Relaxed surfaces of ZrNb2C2 (Immm)

Miller indices refer to the conventional cell with roughly a = 3.3 Å, b = 4.4 Å, c = 10.0 Å. A slab's termination, or an adsorbate's site, needn't be the most stable one. Unless it was free, the lattice is the bulk crystal's, which may come from another functional.

A (011) slab (8 C, 8 Nb and 4 Zr atoms), relaxed in r2SCAN:
20
Lattice="3.249 0 0 1.6245 5.445 0 0 0 29.5201" pbc="T T F"
Nb 3.249 4.632 7.632
C 1.624 3.314 7.98
Zr 3.249 1.839 8.801
C 1.624 0.21 9.419
Nb 1.624 4.311 10.065
Nb 1.624 0.942 11.489
C 1.624 5.051 12.091
Zr 3.249 3.512 12.783
C 1.624 1.975 13.432
Nb 3.249 0.643 14.009
Nb 1.624 2.682 15.511
C 3.249 1.35 16.088
Zr 3.249 5.258 16.737
C 1.624 3.719 17.429
Nb 3.249 2.383 18.031
Nb 1.624 4.459 19.456
C 3.249 3.115 20.101
Zr 1.624 1.486 20.719
C 3.249 0.011 21.54
Nb 3.249 4.138 21.888

A (001) slab (12 C, 12 Nb and 6 Zr atoms), relaxed in r2SCAN:
30
Lattice="4.3705 0 0 0 6.498 0 0 0 29.9619" pbc="T T F"
Zr 0 0 7.688
C 0 1.591 9.137
C 0 4.907 9.137
Nb 2.185 1.541 9.399
Nb 2.185 4.957 9.401
Nb 0 3.249 10.508
Nb 0 0.001 10.731
C 2.185 3.25 10.758
C 2.185 6.497 10.867
Zr 2.185 1.636 12.485
Zr 2.185 4.863 12.489
C 2.185 0.001 14.161
C 2.185 3.248 14.16
Nb 0 0.001 14.343
Nb 0 3.248 14.347
Nb 2.185 1.625 15.615
Nb 2.185 4.872 15.619
C 0 1.626 15.802
C 0 4.872 15.801
Zr 0 0.011 17.473
Zr 0 3.238 17.477
C 0 4.874 19.095
C 0 1.623 19.204
Nb 2.185 4.873 19.23
Nb 2.185 1.625 19.454
Nb 0 3.333 20.563
Nb 0 6.415 20.561
C 2.185 3.282 20.825
C 2.185 6.464 20.825
Zr 2.185 4.873 22.274
